Relaxed point defects in GeBe4S6 (I-42d)

Each is one defect in a periodic cell, named by the atoms that it adds and removes. Nearby atoms may have rearranged, and its site needn't be the most stable one. Unless it was free, the lattice is the bulk crystal's, which may come from another functional.

One S vacancy (Be32Ge8S47, charge +2), loosely relaxed in r2SCAN:
87
Lattice="0 9.8807 0 9.8807 4.9404 0 2.4702 -2.4702 -14.6985" pbc="T T T"
S 8.688 3.772 -13.455
S 6.102 1.149 -13.42
S 3.784 3.761 -13.443
S 6.135 6.098 -13.449
S 11.047 6.114 -13.44
S 8.717 8.73 -13.432
S 11.157 11.142 -13.366
Be 4.967 2.482 -12.247
Be 9.833 2.544 -12.236
Be 2.549 4.89 -12.206
Be 7.432 4.919 -12.212
Be 9.865 7.438 -12.234
Be 7.438 9.906 -12.233
Be 2.194 0.356 -11.906
Be 5.299 7.142 -11.947
S 3.752 1.261 -11.011
S 6.162 3.709 -11.023
S 11.111 3.724 -11.025
S 3.753 6.197 -11.025
S 8.676 6.182 -11.026
S 6.183 8.676 -11.014
S 11.113 8.66 -11.035
S 8.69 11.137 -11.039
Be 2.478 2.511 -9.786
Be 7.419 2.475 -9.821
Be 4.966 4.932 -9.772
Be 9.863 4.955 -9.771
Be 2.497 7.437 -9.79
Be 7.454 7.418 -9.787
Be 4.936 9.877 -9.767
Be 9.898 9.903 -9.808
S 6.128 1.301 -8.63
S 8.709 3.64 -8.619
S 3.771 3.658 -8.609
S 11.068 6.247 -8.624
S 6.135 6.25 -8.618
S 3.771 8.591 -8.605
S 8.729 8.602 -8.621
S 11.078 11.194 -8.634
Ge 7.419 9.886 -7.351
Ge 2.469 0.008 -7.335
Ge 7.416 4.935 -7.345
Ge 2.471 4.953 -7.342
S 3.771 1.293 -6.078
S 1.173 3.647 -6.091
S 6.112 3.651 -6.082
S 3.77 6.236 -6.08
S 8.708 6.227 -6.079
S 1.171 8.589 -6.081
S 6.119 8.596 -6.087
S 8.707 11.172 -6.078
Be 2.472 2.472 -4.905
Be 4.923 4.93 -4.886
Be 9.876 4.935 -4.887
Be 2.471 7.408 -4.902
Be 7.409 7.412 -4.909
Be 4.944 9.88 -4.881
Be 9.876 9.868 -4.895
Be 7.394 12.337 -4.904
S 1.231 1.251 -3.683
S 3.699 3.669 -3.676
S 8.635 3.672 -3.682
S 1.246 6.164 -3.694
S 6.154 6.206 -3.701
S 3.702 8.62 -3.681
S 8.641 8.62 -3.681
S 6.165 11.135 -3.671
Be 7.326 4.915 -2.558
Be 4.917 2.453 -2.464
Be 2.469 4.908 -2.483
Be 4.93 7.407 -2.473
Be 9.898 7.424 -2.508
Be 2.494 9.902 -2.528
Be 7.4 9.877 -2.501
Be 9.863 12.272 -2.539
S 6.224 3.645 -1.28
S 3.634 6.218 -1.286
S 8.527 6.253 -1.3
S 1.328 8.536 -1.3
S 6.239 8.589 -1.283
S 8.589 11.166 -1.277
S 1.293 3.601 -1.245
S 3.608 11.16 -1.238
Ge 9.588 14.524 -0.374
Ge 0.018 4.94 -0.012
Ge 4.912 4.924 -0.006
Ge 4.969 9.899 -0.012

One S vacancy (Be32Ge8S47, charge -2), loosely relaxed in r2SCAN:
87
Lattice="0 9.8807 0 9.8807 4.9404 0 2.4702 -2.4702 -14.6985" pbc="T T T"
Ge 2.751 -2.196 -14.485
S 6.085 1.155 -13.455
S 8.7 3.736 -13.451
S 6.128 6.076 -13.451
S 11.024 6.128 -13.454
S 11.117 11.105 -13.496
S 3.744 3.759 -13.427
S 8.697 8.701 -13.439
Be 9.912 2.411 -12.313
Be 4.946 2.477 -12.264
Be 2.409 4.969 -12.288
Be 7.406 9.89 -12.28
Be 7.435 4.894 -12.236
Be 9.853 7.425 -12.221
Be 2.262 0.242 -12.062
Be 5.172 7.176 -12.045
S 3.733 1.211 -11.068
S 6.17 3.698 -11.054
S 11.13 3.71 -11.107
S 3.694 6.173 -11.077
S 6.144 8.669 -11.085
S 8.654 11.086 -11.1
S 8.652 6.153 -11.036
S 11.094 8.656 -11.043
Be 7.452 2.444 -9.854
Be 2.474 2.488 -9.823
Be 4.941 4.93 -9.82
Be 9.882 4.895 -9.817
Be 2.456 7.426 -9.829
Be 7.381 7.399 -9.818
Be 4.923 9.854 -9.794
Be 9.866 9.907 -9.827
S 6.107 1.299 -8.654
S 8.828 3.499 -8.696
S 3.844 3.556 -8.687
S 5.992 6.338 -8.696
S 11.027 6.251 -8.664
S 8.711 8.562 -8.655
S 10.97 11.274 -8.677
S 3.777 8.547 -8.628
Ge 2.454 0.001 -7.354
Ge 7.42 4.933 -7.409
Ge 2.492 4.957 -7.397
Ge 7.414 9.872 -7.358
S 3.761 1.292 -6.056
S 6.118 8.59 -6.056
S 8.695 11.165 -6.05
S 6.09 3.637 -6.012
S 1.169 3.65 -6.047
S 3.791 6.24 -6.002
S 8.727 6.252 -6.009
S 1.17 8.593 -6.039
Be 2.451 2.474 -4.886
Be 7.392 2.482 -4.88
Be 9.875 4.959 -4.853
Be 2.483 7.403 -4.875
Be 7.427 7.404 -4.874
Be 4.935 9.879 -4.873
Be 9.887 9.873 -4.87
Be 4.95 4.938 -4.848
S 1.249 1.256 -3.654
S 8.645 3.676 -3.662
S 1.227 6.2 -3.652
S 3.711 8.631 -3.66
S 8.641 8.64 -3.657
S 6.166 11.128 -3.65
S 3.688 3.679 -3.649
S 6.192 6.194 -3.643
Be 4.921 2.467 -2.457
Be 2.452 4.933 -2.48
Be 7.463 4.956 -2.45
Be 4.94 7.402 -2.474
Be 9.837 7.375 -2.456
Be 2.44 9.841 -2.461
Be 7.415 9.879 -2.48
Be 9.902 12.4 -2.433
S 1.282 3.622 -1.255
S 6.231 3.637 -1.28
S 3.636 6.224 -1.274
S 8.623 6.204 -1.264
S 1.281 8.623 -1.261
S 6.236 8.582 -1.264
S 8.582 11.174 -1.269
S 3.617 11.159 -1.242
Ge 0.006 4.95 -0.023
Ge 4.933 4.922 -0.028
Ge 4.946 9.881 -0.019

One S vacancy (Be32Ge8S47, charge +1, atomic moments summing to 0.6 μB), loosely relaxed in r2SCAN:
87
Lattice="0 9.8807 0 9.8807 4.9404 0 2.4702 -2.4702 -14.6985" pbc="T T T"
S 6.133 6.088 -13.453
S 6.099 1.148 -13.424
S 8.693 3.746 -13.449
S 3.761 3.765 -13.438
S 11.04 6.111 -13.444
S 8.703 8.72 -13.431
S 11.13 11.113 -13.447
Be 4.952 2.484 -12.265
Be 9.884 2.472 -12.278
Be 2.477 4.94 -12.252
Be 7.434 4.903 -12.228
Be 9.861 7.431 -12.239
Be 7.43 9.903 -12.239
Be 5.271 7.145 -11.977
Be 2.202 0.328 -11.937
S 3.745 1.253 -11.021
S 6.154 3.702 -11.032
S 11.109 3.713 -11.037
S 3.741 6.194 -11.038
S 8.67 6.172 -11.031
S 6.172 8.666 -11.023
S 11.101 8.656 -11.04
S 8.685 11.128 -11.042
Be 2.466 2.509 -9.803
Be 7.417 2.467 -9.837
Be 4.956 4.93 -9.793
Be 9.865 4.944 -9.786
Be 2.493 7.434 -9.807
Be 7.444 7.408 -9.798
Be 4.93 9.872 -9.779
Be 9.889 9.894 -9.819
S 6.125 1.294 -8.638
S 8.699 3.638 -8.628
S 3.764 3.655 -8.621
S 6.129 6.239 -8.626
S 11.065 6.24 -8.63
S 3.765 8.588 -8.611
S 8.718 8.595 -8.627
S 11.076 11.187 -8.642
Ge 7.411 9.877 -7.351
Ge 2.465 0.003 -7.334
Ge 2.468 4.949 -7.343
Ge 7.412 4.934 -7.343
S 3.767 1.292 -6.081
S 6.107 3.647 -6.084
S 1.17 3.652 -6.089
S 3.767 6.23 -6.076
S 8.705 6.225 -6.08
S 1.17 8.586 -6.078
S 6.113 8.59 -6.087
S 8.7 11.17 -6.086
Be 2.464 2.468 -4.896
Be 4.933 4.934 -4.871
Be 9.875 4.935 -4.871
Be 2.468 7.402 -4.888
Be 7.404 7.407 -4.896
Be 4.94 9.876 -4.877
Be 9.874 9.878 -4.881
Be 7.398 12.343 -4.895
S 1.232 1.256 -3.687
S 3.696 3.673 -3.676
S 8.636 3.669 -3.689
S 1.231 6.18 -3.678
S 6.169 6.191 -3.683
S 3.71 8.616 -3.687
S 8.639 8.625 -3.691
S 6.161 11.133 -3.673
Be 4.917 2.46 -2.458
Be 2.46 4.917 -2.48
Be 7.399 4.921 -2.501
Be 4.932 7.399 -2.471
Be 9.856 7.4 -2.485
Be 2.464 9.859 -2.505
Be 7.405 9.875 -2.495
Be 9.87 12.34 -2.483
S 1.283 3.608 -1.253
S 6.229 3.633 -1.28
S 3.634 6.215 -1.278
S 8.568 6.223 -1.314
S 1.301 8.573 -1.318
S 6.234 8.587 -1.278
S 8.58 11.165 -1.276
S 3.607 11.153 -1.248
Ge 0.067 0.058 -0.054
Ge 0.013 4.946 -0.022
Ge 4.923 4.916 -0.02
Ge 4.959 9.894 -0.022

One Be vacancy (Be31Ge8S48, charge -2), loosely relaxed in r2SCAN:
87
Lattice="0 9.8807 0 9.8807 4.9404 0 2.4702 -2.4702 -14.6985" pbc="T T T"
Ge 2.471 2.472 -14.686
Ge 7.405 2.477 -14.684
Ge 2.468 7.409 -14.667
Ge 7.418 7.403 -14.686
S 3.754 -1.176 -13.415
S 6.124 1.166 -13.428
S 3.763 3.76 -13.432
S 8.695 3.764 -13.429
S 6.13 6.118 -13.429
S 11.061 6.122 -13.434
S 8.699 8.714 -13.428
S 11.067 11.055 -13.41
Be 2.426 -0.025 -12.179
Be 4.94 2.464 -12.227
Be 9.916 2.513 -12.197
Be 7.413 4.941 -12.208
Be 2.516 4.965 -12.177
Be 4.907 7.368 -12.199
Be 9.884 7.417 -12.227
Be 7.412 9.881 -12.191
S 11.048 3.762 -11.055
S 3.777 6.119 -11.055
S 3.728 1.239 -11.029
S 6.183 3.676 -11.022
S 8.642 6.206 -11.022
S 11.096 8.641 -11.028
S 6.132 8.657 -11.022
S 8.691 11.103 -11.021
Be 4.914 4.928 -9.857
Be 9.912 4.954 -9.856
Be 4.909 0.002 -9.76
Be 2.472 2.47 -9.829
Be 7.451 2.462 -9.83
Be 7.373 7.419 -9.831
Be 9.916 9.879 -9.759
S 6.148 1.323 -8.623
S 3.757 3.627 -8.623
S 8.724 3.659 -8.63
S 6.102 6.221 -8.629
S 11.062 6.261 -8.622
S 3.809 8.605 -8.612
S 8.674 8.56 -8.623
S 11.023 11.145 -8.606
Ge 2.542 -0.003 -7.423
Ge 2.404 4.945 -7.413
Ge 7.413 4.938 -7.381
Ge 7.411 9.881 -7.366
S 6.126 3.66 -6.074
S 3.736 6.198 -6.088
S 8.698 6.22 -6.075
S 1.212 8.628 -6.091
S 6.124 8.603 -6.06
S 8.701 11.158 -6.062
S 3.757 1.306 -6.036
S 1.184 3.634 -6.037
Be 2.471 2.471 -4.874
Be 4.922 4.943 -4.892
Be 9.903 4.937 -4.893
Be 2.471 7.412 -4.925
Be 7.413 7.413 -4.896
Be 4.932 9.894 -4.875
Be 9.892 9.869 -4.876
Be 7.412 12.348 -4.896
S 1.236 1.252 -3.662
S 3.709 3.686 -3.66
S 8.651 3.684 -3.683
S 1.237 6.206 -3.681
S 6.173 6.197 -3.682
S 3.705 8.617 -3.678
S 8.648 8.616 -3.67
S 6.179 11.144 -3.668
Be 4.943 2.473 -2.454
Be 2.467 4.946 -2.485
Be 7.413 4.94 -2.485
Be 4.941 7.411 -2.468
Be 9.883 7.404 -2.455
Be 2.469 9.872 -2.477
Be 7.417 9.883 -2.483
Be 9.883 12.353 -2.466
S 1.293 3.655 -1.283
S 6.233 3.661 -1.275
S 3.644 6.229 -1.282
S 8.589 6.219 -1.277
S 1.288 8.595 -1.273
S 6.241 8.595 -1.287
S 3.652 11.16 -1.277
S 8.592 11.17 -1.285

One Ge vacancy (Be32Ge7S48, charge -4), relaxed in r2SCAN:
87
Lattice="0 9.8807 0 9.8807 4.9404 0 2.4702 -2.4702 -14.6985" pbc="T T T"
Ge 7.367 7.413 -14.695
S 3.761 -1.162 -13.371
S 6.124 1.164 -13.446
S 3.739 3.759 -13.4
S 8.711 3.75 -13.396
S 6.109 6.128 -13.392
S 11.084 6.118 -13.4
S 8.697 8.712 -13.442
S 11.063 11.043 -13.369
Be 2.574 -0.082 -12.261
Be 9.97 2.364 -12.28
Be 4.914 2.451 -12.26
Be 7.412 4.939 -12.252
Be 2.368 5.02 -12.26
Be 9.908 7.425 -12.258
Be 4.852 7.515 -12.28
Be 7.409 9.879 -12.226
S 3.731 1.258 -10.976
S 6.145 3.701 -11.026
S 11.086 3.704 -11.002
S 3.733 6.176 -11.002
S 8.677 6.178 -11.022
S 6.183 8.638 -10.987
S 11.091 8.616 -10.976
S 8.637 11.121 -10.99
Be 2.469 7.411 -9.868
Be 4.948 0.001 -9.827
Be 2.47 2.465 -9.817
Be 7.396 2.462 -9.839
Be 4.923 4.949 -9.834
Be 9.898 4.929 -9.829
Be 7.425 7.417 -9.836
Be 9.873 9.877 -9.832
S 6.113 1.297 -8.607
S 3.761 3.645 -8.615
S 8.69 3.648 -8.626
S 6.128 6.231 -8.627
S 11.063 6.227 -8.603
S 3.761 8.582 -8.624
S 8.71 8.585 -8.606
S 11.059 11.177 -8.631
Ge 2.463 4.94 -7.363
Ge 7.416 9.886 -7.354
Ge 2.477 -0.011 -7.344
Ge 7.406 4.938 -7.346
S 3.769 1.285 -6.073
S 1.18 3.644 -6.093
S 6.11 3.654 -6.072
S 3.76 6.221 -6.091
S 8.692 6.217 -6.067
S 1.187 8.593 -6.066
S 6.117 8.599 -6.09
S 8.705 11.183 -6.093
Be 2.454 2.457 -4.868
Be 4.924 4.948 -4.861
Be 2.483 7.404 -4.865
Be 7.398 7.414 -4.867
Be 4.952 9.874 -4.86
Be 9.882 9.881 -4.881
Be 7.425 12.363 -4.866
Be 9.882 4.937 -4.825
S 1.23 1.265 -3.696
S 3.699 3.681 -3.678
S 8.651 3.672 -3.694
S 1.236 6.173 -3.721
S 6.138 6.196 -3.711
S 3.741 8.624 -3.708
S 8.646 8.647 -3.725
S 6.182 11.137 -3.677
Be 2.441 4.952 -2.456
Be 7.439 9.866 -2.456
Be 4.94 2.468 -2.428
Be 7.492 5.04 -2.437
Be 9.77 7.331 -2.421
Be 4.94 7.411 -2.448
Be 2.386 9.78 -2.435
Be 9.992 12.429 -2.417
S 1.273 3.648 -1.299
S 6.25 3.66 -1.307
S 3.644 6.231 -1.25
S 8.566 6.239 -1.332
S 1.311 8.583 -1.328
S 3.631 11.158 -1.304
S 8.608 11.169 -1.298
S 6.237 8.59 -1.249
Ge 0.001 4.938 0
Ge 4.982 4.936 0

One Ge vacancy (Be32Ge7S48, charge -3, atomic moments summing to 0.6 μB), loosely relaxed in r2SCAN:
87
Lattice="0 9.8807 0 9.8807 4.9404 0 2.4702 -2.4702 -14.6985" pbc="T T T"
S 3.543 -1.386 -13.378
S 6.12 1.166 -13.424
S 8.7 3.747 -13.409
S 3.747 3.765 -13.406
S 6.123 6.133 -13.408
S 11.075 6.113 -13.406
S 8.702 8.714 -13.424
S 11.278 11.263 -13.378
Be 9.978 2.424 -12.265
Be 4.918 2.467 -12.257
Be 7.411 4.94 -12.252
Be 9.903 7.412 -12.257
Be 4.843 7.455 -12.265
Be 2.511 -0.095 -12.247
Be 2.43 5.032 -12.247
Be 7.41 9.88 -12.225
S 3.728 1.231 -11.019
S 6.149 3.702 -11.026
S 11.072 3.718 -10.967
S 3.748 6.161 -10.967
S 8.673 6.177 -11.024
S 6.151 8.643 -11.022
S 11.094 8.644 -11.019
S 8.669 11.117 -11.023
Be 2.47 2.466 -9.85
Be 7.414 2.466 -9.851
Be 7.406 7.414 -9.851
Be 4.943 0.003 -9.829
Be 4.941 4.933 -9.805
Be 9.88 4.946 -9.8
Be 2.469 7.41 -9.838
Be 9.878 9.876 -9.833
S 6.125 1.297 -8.632
S 3.757 3.629 -8.622
S 8.686 3.652 -8.621
S 6.131 6.23 -8.623
S 11.068 6.243 -8.612
S 3.762 8.592 -8.623
S 8.697 8.584 -8.633
S 11.058 11.167 -8.627
Ge 2.461 4.927 -7.355
Ge 7.416 9.886 -7.356
Ge 2.478 0.002 -7.339
Ge 7.407 4.941 -7.332
S 3.773 1.291 -6.071
S 1.175 3.635 -6.089
S 6.107 3.649 -6.073
S 3.761 6.215 -6.097
S 8.699 6.226 -6.068
S 1.186 8.595 -6.073
S 6.118 8.602 -6.093
S 8.703 11.182 -6.094
Be 2.453 2.452 -4.86
Be 4.927 4.946 -4.859
Be 2.482 7.401 -4.871
Be 7.399 7.419 -4.867
Be 4.951 9.874 -4.858
Be 9.88 9.88 -4.877
Be 7.426 12.365 -4.863
Be 9.882 4.939 -4.827
S 1.229 1.261 -3.69
S 3.7 3.679 -3.67
S 8.652 3.674 -3.692
S 1.236 6.169 -3.718
S 6.14 6.197 -3.71
S 3.739 8.621 -3.71
S 8.645 8.651 -3.717
S 6.181 11.14 -3.67
Be 2.439 4.946 -2.459
Be 4.94 7.41 -2.46
Be 7.441 9.874 -2.458
Be 4.94 2.469 -2.426
Be 7.506 5.045 -2.437
Be 9.765 7.318 -2.417
Be 2.372 9.772 -2.435
Be 9.997 12.44 -2.417
S 1.275 3.643 -1.284
S 6.26 3.649 -1.288
S 3.636 6.234 -1.253
S 8.554 6.249 -1.324
S 1.324 8.569 -1.322
S 6.245 8.585 -1.253
S 3.62 11.17 -1.288
S 8.607 11.175 -1.283
Ge 0.002 4.938 -0.004
Ge 4.965 4.93 -0.022
Ge 4.915 9.891 -0.022

One interstitial S atom (Be32Ge8S49, charge -2), loosely relaxed in r2SCAN:
89
Lattice="0 9.8807 0 9.8807 4.9404 0 2.4702 -2.4702 -14.6985" pbc="T T T"
Ge 2.476 -2.447 -14.687
Ge 7.351 2.505 -14.695
S 2.62 3.779 -14.608
S 3.763 -1.168 -13.376
S 6.135 1.157 -13.38
S 8.672 3.784 -13.416
S 6.143 6.15 -13.407
S 8.757 8.696 -13.414
S 11.098 11.126 -13.337
S 11.026 5.962 -13.119
S 4.013 3.871 -13.041
Be 9.897 2.523 -12.211
Be 7.415 4.958 -12.196
Be 4.952 7.428 -12.214
Be 9.918 7.374 -12.193
Be 7.458 9.876 -12.226
Be 2.479 -0.046 -12.101
Be 5.02 2.405 -12.11
Be 2.557 4.969 -12.104
S 8.639 6.193 -10.959
S 6.179 8.663 -11.002
S 11.11 8.664 -10.985
S 8.689 11.128 -11.004
S 3.764 1.202 -10.929
S 6.22 3.704 -10.929
S 11.096 3.669 -10.906
S 3.756 6.254 -10.916
Be 2.482 2.479 -9.819
Be 7.459 2.473 -9.78
Be 4.96 4.958 -9.778
Be 9.875 4.955 -9.783
Be 7.404 7.422 -9.803
Be 4.969 9.871 -9.759
Be 9.9 9.891 -9.799
Be 2.478 7.421 -9.742
S 6.148 1.301 -8.592
S 3.768 3.658 -8.609
S 8.723 3.656 -8.572
S 6.112 6.262 -8.592
S 11.056 6.259 -8.614
S 3.775 8.591 -8.566
S 8.703 8.605 -8.611
S 11.063 11.176 -8.58
Ge 2.457 0.015 -7.352
Ge 2.479 4.945 -7.33
Ge 7.407 4.962 -7.346
Ge 7.422 9.886 -7.322
S 3.752 1.309 -6.113
S 1.175 3.67 -6.071
S 6.091 3.685 -6.1
S 3.757 6.249 -6.062
S 8.692 6.286 -6.124
S 1.167 8.588 -6.106
S 6.1 8.598 -6.083
S 8.698 11.186 -6.058
Be 9.874 4.979 -4.958
Be 2.482 2.495 -4.902
Be 7.373 2.502 -4.907
Be 4.937 4.961 -4.864
Be 2.437 7.41 -4.871
Be 7.397 7.423 -4.895
Be 4.881 9.891 -4.914
Be 9.871 9.894 -4.856
S 1.248 1.234 -3.783
S 8.621 3.794 -3.801
S 6.066 11.158 -3.786
S 3.714 3.716 -3.703
S 1.204 6.209 -3.668
S 6.151 6.224 -3.669
S 3.676 8.637 -3.69
S 8.647 8.609 -3.73
Be 7.361 9.932 -2.594
Be 9.777 12.416 -2.552
Be 4.928 2.496 -2.472
Be 7.402 4.953 -2.484
Be 9.974 7.38 -2.526
Be 2.462 9.943 -2.495
Be 2.408 4.889 -2.446
Be 4.878 7.415 -2.439
S 8.251 11.462 -1.653
S 1.44 3.446 -1.374
S 6.209 3.688 -1.254
S 8.608 6.228 -1.305
S 3.554 6.257 -1.255
S 6.207 8.61 -1.322
S 1.273 8.677 -1.347
S 3.652 11.204 -1.26
Ge 9.198 9.195 -0.568
Ge 4.966 9.901 -0.009

One interstitial S atom (Be32Ge8S49, charge -1, atomic moments summing to 0.6 μB), relaxed in r2SCAN:
89
Lattice="0 9.8807 0 9.8807 4.9404 0 2.4702 -2.4702 -14.6985" pbc="T T T"
Ge 7.375 2.484 -14.691
Ge 12.348 2.509 -14.693
S 2.891 3.839 -14.53
S 3.765 -1.154 -13.394
S 6.133 1.152 -13.392
S 8.673 3.775 -13.421
S 6.148 6.164 -13.421
S 8.757 8.72 -13.423
S 11.106 11.12 -13.343
S 10.998 5.987 -13.199
S 4.096 3.932 -12.926
Be 9.895 2.517 -12.213
Be 7.416 4.961 -12.201
Be 4.955 7.445 -12.215
Be 9.9 7.405 -12.203
Be 7.456 9.88 -12.216
Be 2.484 -0.028 -12.139
Be 5.072 2.381 -12.077
Be 2.552 5.014 -12.052
S 8.648 6.199 -10.978
S 6.179 8.669 -11.002
S 11.112 8.667 -10.993
S 8.69 11.13 -11.005
S 3.755 1.207 -10.945
S 6.237 3.712 -10.909
S 11.093 3.7 -10.938
S 3.76 6.289 -10.898
Be 2.481 2.482 -9.814
Be 7.47 2.469 -9.764
Be 4.96 4.971 -9.762
Be 9.873 4.964 -9.786
Be 7.408 7.426 -9.805
Be 4.96 9.873 -9.759
Be 9.895 9.893 -9.795
Be 2.468 7.452 -9.742
S 6.142 1.302 -8.593
S 3.763 3.664 -8.611
S 8.733 3.656 -8.572
S 6.121 6.267 -8.59
S 11.05 6.265 -8.616
S 3.763 8.602 -8.562
S 8.705 8.6 -8.611
S 11.056 11.185 -8.59
Ge 2.441 0.019 -7.347
Ge 2.467 4.95 -7.337
Ge 7.406 4.952 -7.349
Ge 7.413 9.877 -7.329
S 3.739 1.31 -6.111
S 1.163 3.668 -6.081
S 6.085 3.678 -6.101
S 3.751 6.244 -6.065
S 8.688 6.254 -6.105
S 1.158 8.58 -6.1
S 6.09 8.59 -6.09
S 8.69 11.177 -6.063
Be 2.463 2.491 -4.912
Be 7.366 2.491 -4.921
Be 9.86 4.944 -4.933
Be 4.921 4.953 -4.869
Be 2.438 7.408 -4.878
Be 7.379 7.4 -4.91
Be 4.869 9.881 -4.926
Be 9.86 9.884 -4.865
S 1.233 1.229 -3.782
S 8.603 3.741 -3.753
S 6.054 11.162 -3.797
S 3.689 3.705 -3.696
S 1.202 6.2 -3.672
S 6.14 6.209 -3.673
S 3.674 8.628 -3.688
S 8.619 8.591 -3.739
Be 7.286 9.893 -2.671
Be 9.911 7.343 -2.556
Be 4.917 2.492 -2.481
Be 2.405 4.902 -2.462
Be 7.385 4.95 -2.485
Be 2.461 9.941 -2.514
Be 9.786 12.37 -2.531
Be 4.883 7.405 -2.445
S 8.309 11.257 -1.612
S 1.341 3.464 -1.392
S 1.257 8.697 -1.365
S 6.215 3.667 -1.269
S 3.575 6.227 -1.252
S 8.576 6.24 -1.301
S 6.212 8.608 -1.327
S 3.652 11.199 -1.277
Ge 9.341 9.369 -0.456
Ge 4.973 9.915 -0.009

One interstitial Be atom (Be33Ge8S48, charge +2), loosely relaxed in r2SCAN:
89
Lattice="0 9.8807 0 9.8807 4.9404 0 2.4702 -2.4702 -14.6985" pbc="T T T"
Be 9.88 9.881 -14.696
Ge 2.516 2.433 -14.631
Ge 7.362 2.511 -14.634
S 3.741 -1.184 -13.418
S 6.101 1.162 -13.417
S 3.78 3.782 -13.416
S 8.707 3.781 -13.421
S 6.136 6.123 -13.417
S 11.05 6.099 -13.419
S 8.69 8.7 -13.429
S 11.068 11.064 -13.426
Be 2.463 -0.007 -12.189
Be 4.94 2.471 -12.198
Be 9.827 2.502 -12.187
Be 2.504 4.892 -12.164
Be 7.416 4.948 -12.188
Be 4.939 7.411 -12.228
Be 9.931 7.381 -12.186
Be 7.375 9.93 -12.164
S 3.725 1.229 -11.02
S 6.154 3.711 -11.018
S 11.087 3.696 -11.022
S 3.724 6.176 -11.029
S 8.673 6.186 -11.022
S 6.155 8.645 -11.029
S 11.097 8.645 -11.013
S 8.663 11.117 -11.013
Be 2.478 2.459 -9.801
Be 7.4 2.481 -9.8
Be 4.939 4.941 -9.792
Be 9.88 4.942 -9.789
Be 2.468 7.407 -9.808
Be 7.411 7.416 -9.808
Be 4.94 9.88 -9.792
Be 9.881 9.882 -9.78
S 6.114 1.3 -8.618
S 3.765 3.64 -8.618
S 8.701 3.645 -8.619
S 6.116 6.245 -8.622
S 11.059 6.238 -8.618
S 3.764 8.576 -8.623
S 8.703 8.582 -8.618
S 11.059 11.18 -8.615
Ge 2.471 -0.005 -7.356
Ge 2.472 4.937 -7.351
Ge 7.409 4.946 -7.355
Ge 7.407 9.881 -7.355
S 3.764 1.286 -6.08
S 1.176 3.654 -6.072
S 6.114 3.654 -6.082
S 3.762 6.227 -6.073
S 8.706 6.234 -6.081
S 1.175 8.592 -6.077
S 6.114 8.59 -6.081
S 8.703 11.17 -6.081
Be 2.469 2.468 -4.904
Be 7.409 2.472 -4.917
Be 4.94 4.936 -4.888
Be 9.888 4.952 -4.896
Be 2.469 7.412 -4.902
Be 7.41 7.412 -4.908
Be 4.931 9.871 -4.896
Be 9.878 9.886 -4.888
S 1.231 1.264 -3.679
S 3.707 3.682 -3.67
S 8.649 3.684 -3.685
S 1.231 6.197 -3.669
S 6.18 6.187 -3.676
S 3.708 8.617 -3.678
S 8.639 8.635 -3.676
S 6.17 11.138 -3.685
Be 4.904 2.422 -2.508
Be 2.469 4.94 -2.491
Be 7.462 4.971 -2.535
Be 4.947 7.403 -2.485
Be 9.872 7.419 -2.486
Be 2.469 9.881 -2.521
Be 7.357 9.853 -2.533
Be 9.915 12.4 -2.508
S 1.281 3.661 -1.28
S 6.227 3.657 -1.27
S 3.658 6.22 -1.28
S 8.572 6.242 -1.28
S 1.314 8.584 -1.28
S 6.243 8.584 -1.278
S 3.626 11.175 -1.279
S 8.593 11.164 -1.268
Ge 0.043 0.042 -0.062
Ge 4.892 9.838 -0.057

One interstitial Be atom (Be33Ge8S48, charge +1, atomic moments summing to 0.6 μB), relaxed in r2SCAN:
89
Lattice="0 9.8807 0 9.8807 4.9404 0 2.4702 -2.4702 -14.6985" pbc="T T T"
Ge 2.531 2.421 -14.657
Ge 7.353 2.523 -14.657
Be 9.879 9.881 -14.696
S 3.739 -1.186 -13.404
S 6.096 1.172 -13.392
S 3.786 3.774 -13.388
S 8.701 3.792 -13.398
S 6.139 6.128 -13.405
S 11.059 6.093 -13.399
S 8.702 8.709 -13.407
S 11.059 11.057 -13.41
Be 2.461 -0.01 -12.191
Be 4.94 2.472 -12.19
Be 9.823 2.504 -12.195
Be 2.504 4.889 -12.171
Be 7.417 4.954 -12.19
Be 4.94 7.412 -12.234
Be 9.938 7.381 -12.195
Be 7.377 9.936 -12.172
S 3.721 1.229 -11.007
S 6.16 3.713 -11.006
S 11.088 3.689 -11.014
S 3.722 6.178 -11.024
S 8.673 6.195 -11.015
S 6.159 8.646 -11.025
S 11.102 8.643 -11.005
S 8.661 11.122 -11.005
Be 2.478 2.46 -9.801
Be 7.403 2.483 -9.801
Be 4.939 4.943 -9.797
Be 9.88 4.942 -9.797
Be 2.468 7.405 -9.811
Be 7.412 7.419 -9.812
Be 4.94 9.879 -9.798
Be 9.881 9.882 -9.788
S 6.118 1.294 -8.616
S 3.762 3.647 -8.616
S 8.702 3.651 -8.617
S 6.12 6.242 -8.621
S 11.059 6.233 -8.616
S 3.76 8.579 -8.622
S 8.701 8.588 -8.617
S 11.061 11.174 -8.614
Ge 2.469 -0.006 -7.349
Ge 2.47 4.938 -7.339
Ge 7.41 4.946 -7.348
Ge 7.41 9.88 -7.344
S 3.762 1.29 -6.084
S 1.172 3.651 -6.072
S 6.114 3.651 -6.084
S 3.764 6.229 -6.071
S 8.704 6.24 -6.083
S 1.173 8.586 -6.082
S 6.113 8.585 -6.082
S 8.704 11.175 -6.081
Be 2.47 2.469 -4.897
Be 7.408 2.472 -4.907
Be 4.943 4.935 -4.888
Be 9.888 4.951 -4.904
Be 2.466 7.409 -4.895
Be 7.409 7.411 -4.897
Be 4.928 9.87 -4.902
Be 9.875 9.886 -4.887
S 1.224 1.256 -3.692
S 3.718 3.686 -3.678
S 8.658 3.695 -3.699
S 1.22 6.193 -3.676
S 6.173 6.18 -3.68
S 3.712 8.623 -3.69
S 8.645 8.641 -3.68
S 6.16 11.127 -3.699
Be 4.907 2.417 -2.502
Be 2.468 4.937 -2.489
Be 7.463 4.967 -2.526
Be 4.939 7.4 -2.482
Be 9.879 7.419 -2.482
Be 2.468 9.881 -2.518
Be 7.354 9.854 -2.525
Be 9.908 12.402 -2.502
S 1.331 3.613 -1.291
S 6.256 3.626 -1.289
S 3.607 6.261 -1.291
S 8.553 6.266 -1.287
S 1.333 8.567 -1.286
S 6.266 8.551 -1.29
S 3.601 11.194 -1.285
S 8.557 11.195 -1.289
Ge 0.037 0.041 -0.077
Ge 4.904 9.841 -0.078
